Relaxed point defects in BaCd4Al12S21 (Fmm2)

Each is one defect in a periodic cell, named by the atoms that it adds and removes. Nearby atoms may have rearranged, and its site needn't be the most stable one. Unless it was free, the lattice is the bulk crystal's, which may come from another functional.

One Cd vacancy (Al24Ba2Cd7S42), relaxed in r2SCAN:
75
Lattice="0 0 -10.2628 -11.234 0 5.1314 0 15.0985 10.2628" pbc="T T T"
Ba -0.038 0 -10.201
S -1.755 1.778 -7.776
Al -0.016 1.825 -6.416
S -7.734 0 -5.064
S -0.016 0 -5.096
S -3.702 3.788 -4.974
Ba -0.02 7.549 -4.858
Al -5.587 3.73 -3.636
Al -1.834 3.728 -3.586
S -9.405 1.793 -2.571
S -1.774 5.72 -2.601
S -1.774 9.379 -2.601
S -5.546 1.825 -2.497
S -1.796 1.885 -2.364
S -5.522 5.589 -2.407
Cd -7.398 0 -1.685
Al -3.698 1.86 -1.258
Al -7.423 5.657 -1.255
S -3.652 0 0.035
S -7.528 7.549 -0.012
S -11.218 3.669 0.122
S -7.442 3.799 0.137
S -3.723 3.712 0.166
S -3.723 11.386 0.166
Cd -2.472 7.549 0.746
Cd -8.836 0 0.864
Cd -5.099 7.549 0.909
Cd -6.049 0 0.967
Al -1.828 3.742 1.498
Al -9.337 3.793 1.459
Al -5.583 3.757 1.523
Al -5.583 11.342 1.523
Al -1.828 11.356 1.498
S -9.371 5.728 2.517
S -9.371 9.37 2.517
S -1.755 13.32 2.487
S -9.327 1.902 2.677
S -5.588 1.874 2.738
S -1.799 5.616 2.728
S -1.799 9.482 2.728
S -5.588 13.224 2.738
S -5.628 5.602 2.763
S -5.628 9.497 2.763
Al -11.188 5.644 3.775
Al -11.188 9.455 3.775
Al -0.016 13.273 3.846
Al -3.707 5.637 3.895
Al -3.707 9.462 3.895
Al -7.468 1.828 3.957
Al -7.468 13.271 3.957
S -11.183 7.549 5.068
S -3.595 7.549 5.118
S -7.466 3.728 5.279
S -11.171 3.859 5.267
S -11.171 11.239 5.267
S -3.702 11.311 5.289
S -7.466 11.371 5.279
Cd -8.662 7.549 5.861
Cd -6.031 7.549 6.032
Al -9.313 3.766 6.646
Al -9.313 11.332 6.646
Al -5.587 11.368 6.627
Al -1.834 11.371 6.677
S -9.405 13.305 7.692
S -5.546 13.274 7.766
S -9.35 5.626 7.878
S -9.35 9.473 7.878
S -5.522 9.509 7.856
S -1.796 13.213 7.899
Al -7.423 9.442 9.008
Al -3.698 13.239 9.005
S -7.442 11.3 10.4
S -11.218 11.43 10.384
Al -9.337 11.306 11.722
S -9.327 13.197 12.94
